Relaxed structures from a DFT study of Si(CH3)3(N(CH3)2) adsorbed on Mo(110)

They can include metastable forms and reference structures, such as a clean host or a free molecule. Learned potentials proposed many of the starting structures, and made any amorphous part.

A slab (C5H15Mo64NSi), relaxed in rev-vdW-DF2 with the first 32 atoms held:
86
Lattice="10.9074 0 0 -3.6358 10.2836 0 0 0 25" pbc="T T F"
Mo 0 0 6
Mo 2.727 0 6
Mo 5.454 0 6
Mo 8.181 0 6
Mo -0.909 2.571 6
Mo 1.818 2.571 6
Mo 4.545 2.571 6
Mo 7.272 2.571 6
Mo -1.818 5.142 6
Mo 0.909 5.142 6
Mo 3.636 5.142 6
Mo 6.363 5.142 6
Mo -2.727 7.713 6
Mo 0 7.713 6
Mo 2.727 7.713 6
Mo 5.454 7.713 6
Mo 0.909 1.285 8.226
Mo 3.636 1.285 8.226
Mo 6.363 1.285 8.226
Mo 9.089 1.285 8.226
Mo 0 3.856 8.226
Mo 2.727 3.856 8.226
Mo 5.454 3.856 8.226
Mo 8.181 3.856 8.226
Mo -0.909 6.427 8.226
Mo 1.818 6.427 8.226
Mo 4.545 6.427 8.226
Mo 7.272 6.427 8.226
Mo -1.818 8.998 8.226
Mo 0.909 8.998 8.226
Mo 3.636 8.998 8.226
Mo 6.363 8.998 8.226
Mo 2.723 0.002 10.46
Mo 5.452 0 10.458
Mo 8.182 0 10.462
Mo 10.889 0.016 10.479
Mo -0.908 2.567 10.467
Mo 1.817 2.568 10.46
Mo 4.547 2.57 10.457
Mo 7.291 2.557 10.481
Mo -1.819 5.145 10.459
Mo 0.908 5.143 10.464
Mo 3.637 5.139 10.464
Mo 6.364 5.14 10.458
Mo -2.728 7.714 10.46
Mo 0 7.712 10.464
Mo 2.727 7.714 10.465
Mo 5.457 7.713 10.459
Mo 0.897 1.305 12.622
Mo 3.642 1.284 12.584
Mo 6.341 1.276 12.58
Mo 0.026 3.888 12.57
Mo 2.741 3.857 12.6
Mo 5.433 3.869 12.597
Mo 8.177 3.876 12.587
Mo -0.908 6.438 12.608
Mo 1.814 6.433 12.605
Mo 4.555 6.417 12.605
Mo 7.272 6.433 12.593
Mo -1.806 8.981 12.58
Mo 0.897 8.994 12.607
Mo 3.622 8.968 12.576
Mo 6.339 9 12.6
Mo 9.104 1.266 12.757
H 7.919 3.494 14.844
H 1.234 0.683 14.872
H 6.619 1.521 14.945
N 8.745 1.546 15.158
H 5.978 8.758 15.171
H 9.679 3.471 15.274
H 3.727 10.203 15.305
C 7.415 0.994 15.521
H 0.9 2.36 15.454
C 8.707 2.997 15.465
C 0.828 1.293 15.715
Si 10.022 0.745 16.213
C 6.162 9.174 16.179
H 1.53 1.111 16.548
H 8.403 3.188 16.512
H 7.176 1.17 16.589
H 7.078 8.695 16.559
H 5.322 8.855 16.816
C 9.753 1.329 17.986
H 10.018 2.387 18.129
H 8.726 1.178 18.349
H 10.416 0.737 18.636

A slab (C5H15Mo64NSi), relaxed in rev-vdW-DF2 with the first 32 atoms held:
86
Lattice="10.9074 0 0 -3.6358 10.2836 0 0 0 25" pbc="T T F"
Mo 0 0 6
Mo 2.727 0 6
Mo 5.454 0 6
Mo 8.181 0 6
Mo -0.909 2.571 6
Mo 1.818 2.571 6
Mo 4.545 2.571 6
Mo 7.272 2.571 6
Mo -1.818 5.142 6
Mo 0.909 5.142 6
Mo 3.636 5.142 6
Mo 6.363 5.142 6
Mo -2.727 7.713 6
Mo 0 7.713 6
Mo 2.727 7.713 6
Mo 5.454 7.713 6
Mo 0.909 1.285 8.226
Mo 3.636 1.285 8.226
Mo 6.363 1.285 8.226
Mo 9.089 1.285 8.226
Mo 0 3.856 8.226
Mo 2.727 3.856 8.226
Mo 5.454 3.856 8.226
Mo 8.181 3.856 8.226
Mo -0.909 6.427 8.226
Mo 1.818 6.427 8.226
Mo 4.545 6.427 8.226
Mo 7.272 6.427 8.226
Mo -1.818 8.998 8.226
Mo 0.909 8.998 8.226
Mo 3.636 8.998 8.226
Mo 6.363 8.998 8.226
Mo 5.455 -0.001 10.464
Mo 8.18 0.001 10.464
Mo -0.909 2.568 10.459
Mo 1.816 2.573 10.457
Mo 4.543 2.573 10.464
Mo 7.273 2.57 10.464
Mo -1.818 5.144 10.464
Mo 3.633 5.143 10.457
Mo 6.363 5.145 10.46
Mo 0.889 5.156 10.481
Mo -2.707 7.699 10.479
Mo -0.002 7.713 10.464
Mo 2.729 7.713 10.459
Mo 5.456 7.712 10.46
Mo -3.634 10.282 10.46
Mo -0.912 10.282 10.46
Mo 0.906 1.285 12.588
Mo 3.628 1.297 12.602
Mo 6.367 1.282 12.605
Mo 9.089 1.274 12.607
Mo 0.001 3.835 12.583
Mo 2.747 3.842 12.597
Mo 8.155 3.83 12.574
Mo 5.441 3.86 12.603
Mo 1.839 6.434 12.583
Mo 4.545 6.43 12.588
Mo 7.285 6.406 12.609
Mo -1.794 8.993 12.61
Mo 0.925 9.031 12.574
Mo 3.647 9.003 12.607
Mo 6.348 9.009 12.581
Mo -0.932 6.444 12.759
H 0.205 4.201 14.882
H 1.562 6.119 14.88
H 6.898 6.793 15.035
H -2.286 9.231 15.032
N -0.558 6.181 15.146
H 9.351 4.29 15.276
H 0.894 7.751 15.274
C -0.574 4.734 15.481
C 0.801 6.677 15.479
H 7.337 5.283 15.888
C 7.393 6.38 15.938
C -1.728 8.904 15.934
H -0.713 9.322 15.879
Si -1.792 7.055 16.199
H -0.298 4.555 16.538
H 1.063 6.476 16.536
H 6.767 6.706 16.788
H -2.242 9.387 16.784
C -1.323 6.728 17.997
H -1.359 5.663 18.269
H -0.332 7.119 18.266
H -2.059 7.248 18.63

A slab (C5H15Mo64NSi), relaxed in rev-vdW-DF2 with the first 32 atoms held:
86
Lattice="10.9074 0 0 -3.6358 10.2836 0 0 0 25" pbc="T T F"
Mo 0 0 6
Mo 2.727 0 6
Mo 5.454 0 6
Mo 8.181 0 6
Mo -0.909 2.571 6
Mo 1.818 2.571 6
Mo 4.545 2.571 6
Mo 7.272 2.571 6
Mo -1.818 5.142 6
Mo 0.909 5.142 6
Mo 3.636 5.142 6
Mo 6.363 5.142 6
Mo -2.727 7.713 6
Mo 0 7.713 6
Mo 2.727 7.713 6
Mo 5.454 7.713 6
Mo 0.909 1.285 8.226
Mo 3.636 1.285 8.226
Mo 6.363 1.285 8.226
Mo 9.089 1.285 8.226
Mo 0 3.856 8.226
Mo 2.727 3.856 8.226
Mo 5.454 3.856 8.226
Mo 8.181 3.856 8.226
Mo -0.909 6.427 8.226
Mo 1.818 6.427 8.226
Mo 4.545 6.427 8.226
Mo 7.272 6.427 8.226
Mo -1.818 8.998 8.226
Mo 0.909 8.998 8.226
Mo 3.636 8.998 8.226
Mo 6.363 8.998 8.226
Mo -0.001 0.003 10.464
Mo 8.179 0.002 10.458
Mo 1.819 2.574 10.46
Mo 4.544 2.574 10.467
Mo 7.252 2.585 10.481
Mo 9.996 2.572 10.457
Mo -1.816 5.142 10.458
Mo 0.913 5.14 10.459
Mo 3.654 5.127 10.479
Mo 6.361 5.142 10.462
Mo -2.727 7.712 10.465
Mo 0 7.713 10.464
Mo 2.728 7.711 10.46
Mo 5.451 7.712 10.459
Mo -0.908 10.282 10.464
Mo 1.819 10.281 10.459
Mo 0.895 1.286 12.601
Mo 3.61 1.256 12.571
Mo 6.366 1.265 12.586
Mo 9.11 1.272 12.597
Mo 2.74 3.838 12.62
Mo -0.004 3.858 12.585
Mo 8.202 3.865 12.581
Mo -0.897 6.432 12.607
Mo 1.806 6.444 12.581
Mo 4.568 6.425 12.6
Mo 7.286 6.458 12.576
Mo -1.814 8.993 12.604
Mo 0.908 8.988 12.608
Mo 3.635 8.993 12.593
Mo 6.353 9.009 12.604
Mo 5.438 3.876 12.758
H 6.616 1.641 14.848
H 7.93 3.604 14.93
H 2.407 4.449 14.897
N 5.805 3.596 15.158
H 4.933 6.675 15.154
H 4.858 1.678 15.28
H 7.2 5.213 15.296
C 5.833 2.146 15.469
H 2.741 2.787 15.512
C 7.141 4.138 15.511
C 2.819 3.86 15.748
Si 4.54 4.409 16.219
C 4.766 6.263 16.167
H 6.136 1.956 16.516
H 7.388 3.96 16.577
H 2.13 4.063 16.587
H 3.857 6.747 16.56
H 5.617 6.586 16.787
C 4.831 3.845 17.994
H 4.569 2.788 18.154
H 5.862 4.001 18.343
H 4.176 4.445 18.646

A slab (C5H15Mo64NSi), relaxed in rev-vdW-DF2 with the first 32 atoms held:
86
Lattice="10.9074 0 0 -3.6358 10.2836 0 0 0 25" pbc="T T F"
Mo 0 0 6
Mo 2.727 0 6
Mo 5.454 0 6
Mo 8.181 0 6
Mo -0.909 2.571 6
Mo 1.818 2.571 6
Mo 4.545 2.571 6
Mo 7.272 2.571 6
Mo -1.818 5.142 6
Mo 0.909 5.142 6
Mo 3.636 5.142 6
Mo 6.363 5.142 6
Mo -2.727 7.713 6
Mo 0 7.713 6
Mo 2.727 7.713 6
Mo 5.454 7.713 6
Mo 0.909 1.285 8.226
Mo 3.636 1.285 8.226
Mo 6.363 1.285 8.226
Mo 9.089 1.285 8.226
Mo 0 3.856 8.226
Mo 2.727 3.856 8.226
Mo 5.454 3.856 8.226
Mo 8.181 3.856 8.226
Mo -0.909 6.427 8.226
Mo 1.818 6.427 8.226
Mo 4.545 6.427 8.226
Mo 7.272 6.427 8.226
Mo -1.818 8.998 8.226
Mo 0.909 8.998 8.226
Mo 3.636 8.998 8.226
Mo 6.363 8.998 8.226
Mo 0.003 0.001 10.459
Mo 2.726 0.001 10.46
Mo 5.454 0 10.464
Mo 8.181 0.001 10.465
Mo -0.907 2.571 10.462
Mo 1.8 2.586 10.479
Mo 4.541 2.573 10.459
Mo 7.269 2.571 10.458
Mo -1.798 5.128 10.481
Mo 0.91 5.138 10.467
Mo 3.635 5.139 10.46
Mo 6.365 5.141 10.457
Mo -2.725 7.711 10.458
Mo -0.001 7.715 10.459
Mo 2.726 7.714 10.464
Mo 5.455 7.71 10.464
Mo 0.886 1.288 12.6
Mo 3.648 1.269 12.58
Mo 6.351 1.281 12.607
Mo 9.076 1.255 12.576
Mo 8.16 3.848 12.581
Mo 2.715 3.875 12.62
Mo 5.459 3.855 12.584
Mo -0.911 6.447 12.586
Mo 4.559 6.427 12.601
Mo 7.251 6.44 12.598
Mo 1.844 6.458 12.571
Mo -1.817 9.003 12.592
Mo 0.91 9.009 12.608
Mo 3.632 9.003 12.604
Mo 6.373 8.987 12.604
Mo 0.017 3.837 12.758
H 3.064 3.278 14.894
H 8.439 4.095 14.936
H -1.16 6.064 14.851
H 0.553 1.033 15.147
N -0.343 4.111 15.158
H 9.176 2.489 15.297
H 0.598 6.032 15.281
C 9.231 3.563 15.514
H 2.718 4.936 15.511
C -0.375 5.561 15.47
C 2.645 3.863 15.745
C 0.714 1.446 16.16
Si 0.928 3.302 16.215
H -0.678 5.748 16.519
H 1.625 0.97 16.557
H 3.335 3.663 16.585
H 8.988 3.739 16.581
H -0.138 1.117 16.777
C 0.637 3.86 17.992
H 0.895 4.917 18.154
H -0.393 3.698 18.342
H 1.296 3.261 18.641

A slab (C5H15Mo64NSi), relaxed in rev-vdW-DF2 with the first 32 atoms held:
86
Lattice="10.9074 0 0 -3.6358 10.2836 0 0 0 25" pbc="T T F"
Mo 0 0 6
Mo 2.727 0 6
Mo 5.454 0 6
Mo 8.181 0 6
Mo -0.909 2.571 6
Mo 1.818 2.571 6
Mo 4.545 2.571 6
Mo 7.272 2.571 6
Mo -1.818 5.142 6
Mo 0.909 5.142 6
Mo 3.636 5.142 6
Mo 6.363 5.142 6
Mo -2.727 7.713 6
Mo 0 7.713 6
Mo 2.727 7.713 6
Mo 5.454 7.713 6
Mo 0.909 1.285 8.226
Mo 3.636 1.285 8.226
Mo 6.363 1.285 8.226
Mo 9.089 1.285 8.226
Mo 0 3.856 8.226
Mo 2.727 3.856 8.226
Mo 5.454 3.856 8.226
Mo 8.181 3.856 8.226
Mo -0.909 6.427 8.226
Mo 1.818 6.427 8.226
Mo 4.545 6.427 8.226
Mo 7.272 6.427 8.226
Mo -1.818 8.998 8.226
Mo 0.909 8.998 8.226
Mo 3.636 8.998 8.226
Mo 6.363 8.998 8.226
Mo 0.001 -0.001 10.456
Mo 8.181 -0.001 10.46
Mo -0.908 2.569 10.462
Mo 1.82 2.568 10.456
Mo 4.543 2.572 10.461
Mo 7.273 2.573 10.468
Mo -1.817 5.143 10.466
Mo 0.908 5.142 10.461
Mo 3.636 5.143 10.454
Mo 6.361 5.143 10.463
Mo -2.725 7.711 10.464
Mo -0.004 7.71 10.463
Mo 2.707 7.726 10.475
Mo 5.451 7.714 10.457
Mo -0.891 10.27 10.478
Mo 1.814 10.279 10.464
Mo 0.898 1.292 12.596
Mo 3.638 1.304 12.583
Mo 6.385 1.306 12.578
Mo 9.102 1.281 12.605
Mo 0.008 3.835 12.588
Mo 2.727 3.86 12.603
Mo 5.447 3.868 12.6
Mo 8.177 3.852 12.602
Mo -0.914 6.414 12.624
Mo 1.824 6.423 12.567
Mo 4.555 6.418 12.598
Mo 7.255 6.426 12.594
Mo -1.819 8.998 12.584
Mo 3.638 9.008 12.588
Mo 6.356 8.999 12.591
Mo 0.901 8.996 12.772
H -1.33 6.424 14.87
H 3.147 9.152 15.066
H -2.202 9.553 15.069
H 3.691 0.788 15.204
H 5.482 0.837 15.169
N 1.019 9.158 15.215
H 0.401 6.035 15.259
H 2.426 7.56 15.451
C 4.609 0.313 15.593
C -0.517 6.516 15.633
C 2.347 8.639 15.641
C -1.884 9.265 16.09
Si -0.291 8.292 16.172
H -0.881 5.91 16.482
H -2.696 8.645 16.505
H 4.635 0.451 16.693
H 2.537 8.846 16.711
H -1.828 10.193 16.68
C 0.251 8.239 17.978
H 1.081 7.538 18.148
H 0.539 9.219 18.383
H -0.606 7.881 18.572
